Relaxed structures from a DFT study of an interstitial N2 molecule in amorphous Ga-Zn oxide (Ga:Zn = 1:5)

They can include metastable forms and reference structures, such as a clean host or a free molecule. Learned potentials proposed many of the starting structures, and made any amorphous part.

A periodic cell (Ga12N2O78Zn60), relaxed in r2SCAN:
152
Lattice="12.2873 0 0 0 12.2873 0 0 0 12.2873" pbc="T T T"
Zn 10.165 3.292 -0.001
Zn 11.473 5.675 0.03
Zn 8.309 0.559 0.091
O 7.195 8.563 0.084
O 9.861 6.991 0.293
Zn 2.276 12.02 0.32
Zn 11.455 0.626 0.421
O 1.037 6.218 0.432
O 4.941 10.916 0.439
Zn 3.751 9.556 0.671
O 3.611 1.095 0.877
O 8.792 2.276 0.886
Zn 8.792 5.516 1.102
O 4.216 5.965 1.074
O 12.256 8.808 1.101
O 1.702 3.402 1.236
Zn 2.463 5.151 1.327
Zn 9.22 10.224 1.316
O 7.694 11.466 1.348
O 10.643 11.476 1.428
O 10.606 4.656 1.529
Zn 5.612 4.64 1.738
Zn 1.4 7.597 1.725
Zn 10.7 7.825 1.837
Zn 4.644 12.066 1.926
O 7.184 5.981 1.967
Zn 7.211 7.991 1.964
O 2.977 8.57 1.999
Zn 12.184 3.41 2.119
Zn 12.15 10.444 2.11
O 1.608 11.37 2.062
O 11.763 1.519 2.209
Zn 2.899 2.273 2.247
O 9.038 8.725 2.542
Zn 4.261 7.17 2.685
Zn 8.568 2.582 2.84
O 5.6 8.569 2.773
O 5.896 0.846 2.949
O 4.276 3.502 2.93
Zn 10.417 0.205 3.14
O 2.35 6.177 3.128
Ga 7.341 11.988 3.141
Zn 2.421 9.996 3.236
Zn 0.811 0.432 3.277
O 6.915 3.551 3.31
O 8.708 0.776 3.634
Zn 10.566 5.079 3.603
O 11.112 6.967 3.571
O 4.006 11.1 3.613
Ga 5.532 2.427 3.798
O 0.224 4.382 3.784
O 2.231 1.545 3.936
Zn 7.026 5.514 3.91
O 11.79 11.307 3.872
O 9.898 3.35 4.041
Zn 3.518 4.91 4.132
Zn 0.685 6.326 4.136
Ga 5.241 9.756 4.102
O 5.106 6.031 4.273
Zn 9.432 7.975 4.305
O 6.899 10.587 4.268
O 1.433 8.934 4.496
Zn 1.194 3.046 4.775
O 8.516 6.336 4.785
Zn 3.309 0.213 4.969
Zn 0.409 10.31 5.301
O 4.801 1.881 5.477
Ga 10.448 2.484 5.516
O 4.542 8.827 5.547
O 2.686 4.046 5.664
N 6.716 4.218 5.941
O 1.248 12.082 5.947
Zn 4.984 6.949 5.983
Zn 7.594 10.262 6.045
O 10.232 0.637 6.093
O 12.192 2.416 6.09
O 0.681 6.485 6.071
Zn 2.341 8.248 6.057
O 9.069 8.875 6.102
N 6.69 3.277 6.501
O 4.16 11.546 6.508
Zn 8.194 6.77 6.623
O 7.401 12.159 6.596
O 9.079 2.837 6.726
Ga 3.768 2.913 6.685
Ga 11.896 0.169 6.779
Zn 11.335 6.491 6.846
Zn 5.601 0.467 6.873
O 11.624 10.572 6.924
Zn 1.961 5.347 7.014
Ga 8.689 1.011 7.108
O 3.268 6.806 7.085
O 6.405 6.657 7.302
Zn 4.633 9.784 7.28
Ga 10.216 9.529 7.399
Zn 2.394 11.508 7.407
O 2.08 9.546 7.493
O 2.681 1.752 7.588
O 9.734 5.81 7.583
O 6.636 9.504 7.632
Zn 0.857 2.439 7.826
O 4.366 4.022 8.02
Ga 9.171 4.054 8.118
O 11.228 8.111 8.06
O 12.04 0.883 8.546
O 1.254 4.227 8.515
Zn 5.867 5.081 8.451
Zn 0.532 9.195 8.575
O 5.432 0.95 8.755
O 9.451 10.473 8.788
O 8.486 1.154 8.928
O 7.594 4.327 8.927
Zn 6.152 7.892 8.873
Zn 3.219 7.378 8.959
Zn 7.532 10.408 8.961
O 10.517 3.344 9.097
O 4.437 8.924 9.095
Zn 3.578 1.162 9.275
O 2.565 11.769 9.336
Zn 10.351 6.921 9.359
Zn 3.045 4.094 9.474
Zn 10.335 1.526 9.609
Ga 6.884 0.758 9.819
Zn 12.02 4.285 9.768
O 8.589 7.429 9.895
Zn 0.754 12.149 9.939
O 1.61 8.314 10.022
Zn 3.068 9.977 9.977
O 5.929 6.317 10.087
O 12.04 10.431 10.154
Zn 7.776 5.659 10.339
O 3.109 5.867 10.281
O 11.741 6.113 10.374
Ga 10.245 10.871 10.434
O 7.254 11.337 10.538
O 3.092 2.528 10.648
Zn 1.361 6.566 10.828
O 10.079 0.334 11.15
O 6.629 1.506 11.474
Zn 4.735 5.745 11.498
O 11.922 3.455 11.558
Ga 8.778 8.139 11.577
Zn 0.639 9.35 11.584
O 0.816 0.694 11.696
O 8.657 4.573 11.664
O 9.668 9.726 11.715
Zn 1.413 2.572 11.765
O 2.364 10.254 11.769
Zn 4.642 2.197 11.916
Zn 7.328 3.24 11.95
O 5.521 3.918 12.191
Zn 6.643 10.407 12.16

A periodic cell (Ga12N2O78Zn60), relaxed in HSE06:
152
Lattice="12.2873 0 0 0 12.2873 0 0 0 12.2873" pbc="T T T"
Zn 11.469 5.714 0.035
Zn 8.308 0.576 0.103
O 7.202 8.576 0.09
O 9.862 7.007 0.308
Zn 2.297 12.002 0.318
Zn 11.469 0.621 0.406
O 1.037 6.229 0.43
O 4.947 10.896 0.47
Zn 3.748 9.537 0.645
O 3.625 1.089 0.878
O 8.784 2.291 0.894
Zn 8.788 5.527 1.088
O 4.214 5.97 1.074
O 12.264 8.807 1.109
O 1.736 3.398 1.206
Zn 2.455 5.162 1.329
Zn 9.216 10.235 1.313
O 7.697 11.478 1.356
O 10.651 11.473 1.415
O 10.614 4.657 1.503
Zn 5.605 4.652 1.74
Zn 1.41 7.603 1.732
Zn 10.701 7.841 1.854
Zn 4.659 12.068 1.931
O 7.188 5.983 1.97
Zn 7.214 7.995 1.964
O 2.988 8.573 1.999
Zn 12.212 3.397 2.056
Zn 12.157 10.455 2.101
O 1.62 11.359 2.059
O 11.777 1.514 2.19
Zn 2.911 2.274 2.241
O 9.045 8.739 2.548
Zn 4.264 7.173 2.684
O 5.612 8.557 2.8
Zn 8.568 2.581 2.859
O 4.28 3.503 2.932
O 5.901 0.848 2.969
Zn 10.429 0.217 3.112
O 2.337 6.187 3.125
Ga 7.346 11.992 3.15
Zn 2.439 9.994 3.236
Zn 0.82 0.426 3.264
O 6.915 3.555 3.324
O 8.719 0.768 3.63
Zn 10.613 5.044 3.557
O 11.104 6.948 3.57
O 4.021 11.098 3.619
O 0.251 4.359 3.724
Ga 5.536 2.436 3.796
O 2.238 1.537 3.928
Zn 7.014 5.524 3.911
O 11.791 11.316 3.86
O 9.902 3.352 4.054
Zn 3.51 4.914 4.121
Zn 0.677 6.294 4.147
Ga 5.249 9.756 4.107
O 5.093 6.029 4.281
Zn 9.421 7.963 4.304
O 6.899 10.594 4.271
O 1.446 8.966 4.518
Zn 1.195 3.042 4.765
O 8.47 6.367 4.804
Zn 3.362 0.233 4.951
Zn 0.396 10.335 5.292
O 4.802 1.892 5.473
Ga 10.453 2.508 5.536
O 4.545 8.836 5.554
O 2.685 4.049 5.655
N 6.712 4.187 5.958
Zn 4.965 6.949 5.988
Zn 7.602 10.265 6.044
O 1.204 12.105 5.971
O 10.245 0.664 6.117
O 12.184 2.506 6.096
O 0.645 6.437 6.066
Zn 2.369 8.293 6.067
O 9.072 8.882 6.109
N 6.686 3.252 6.514
O 4.164 11.557 6.511
Zn 8.174 6.773 6.638
O 7.408 12.166 6.594
O 9.074 2.843 6.734
Ga 3.763 2.923 6.675
Ga 11.868 0.132 6.819
Zn 11.31 6.486 6.849
Zn 5.608 0.475 6.878
O 11.607 10.549 6.926
Zn 1.944 5.34 7.007
Ga 8.688 1.02 7.105
O 3.241 6.813 7.083
O 6.383 6.66 7.309
Zn 4.656 9.797 7.282
Ga 10.209 9.51 7.413
Zn 2.39 11.521 7.386
O 2.074 9.562 7.521
O 2.687 1.761 7.575
O 9.713 5.806 7.597
O 6.644 9.511 7.642
Zn 0.86 2.432 7.8
O 4.361 4.026 8.007
Ga 9.157 4.053 8.127
O 11.219 8.096 8.069
O 1.246 4.214 8.525
Zn 5.86 5.082 8.454
O 12.033 0.881 8.553
Zn 0.519 9.182 8.582
O 5.442 0.958 8.754
O 9.465 10.464 8.8
O 8.486 1.137 8.922
O 7.58 4.321 8.929
Zn 6.13 7.889 8.872
Zn 3.21 7.375 8.96
Zn 7.553 10.423 8.957
O 10.485 3.349 9.121
O 4.43 8.918 9.088
Zn 3.583 1.162 9.255
O 2.561 11.78 9.32
Zn 10.352 6.901 9.367
Zn 3.038 4.084 9.459
Zn 10.332 1.521 9.603
Ga 6.886 0.763 9.819
Zn 12.012 4.252 9.785
O 8.602 7.42 9.92
Zn 3.043 9.979 9.932
Zn 0.758 12.141 9.94
O 1.595 8.296 10.023
O 5.921 6.319 10.091
O 12.04 10.428 10.162
Zn 7.763 5.661 10.331
O 3.108 5.856 10.277
O 11.739 6.084 10.381
Ga 10.251 10.871 10.444
O 7.229 11.341 10.528
O 3.11 2.52 10.636
Zn 1.361 6.545 10.822
O 10.081 0.331 11.148
O 6.638 1.511 11.468
Zn 4.727 5.736 11.497
O 11.919 3.38 11.553
Ga 8.78 8.146 11.587
Zn 0.651 9.347 11.584
O 0.838 0.668 11.698
O 8.643 4.582 11.663
O 9.661 9.731 11.714
O 2.38 10.24 11.746
Zn 1.432 2.542 11.755
Zn 4.647 2.198 11.912
Zn 7.323 3.242 11.971
O 5.521 3.918 12.204
Zn 6.644 10.422 12.159
Zn 10.148 3.316 12.271
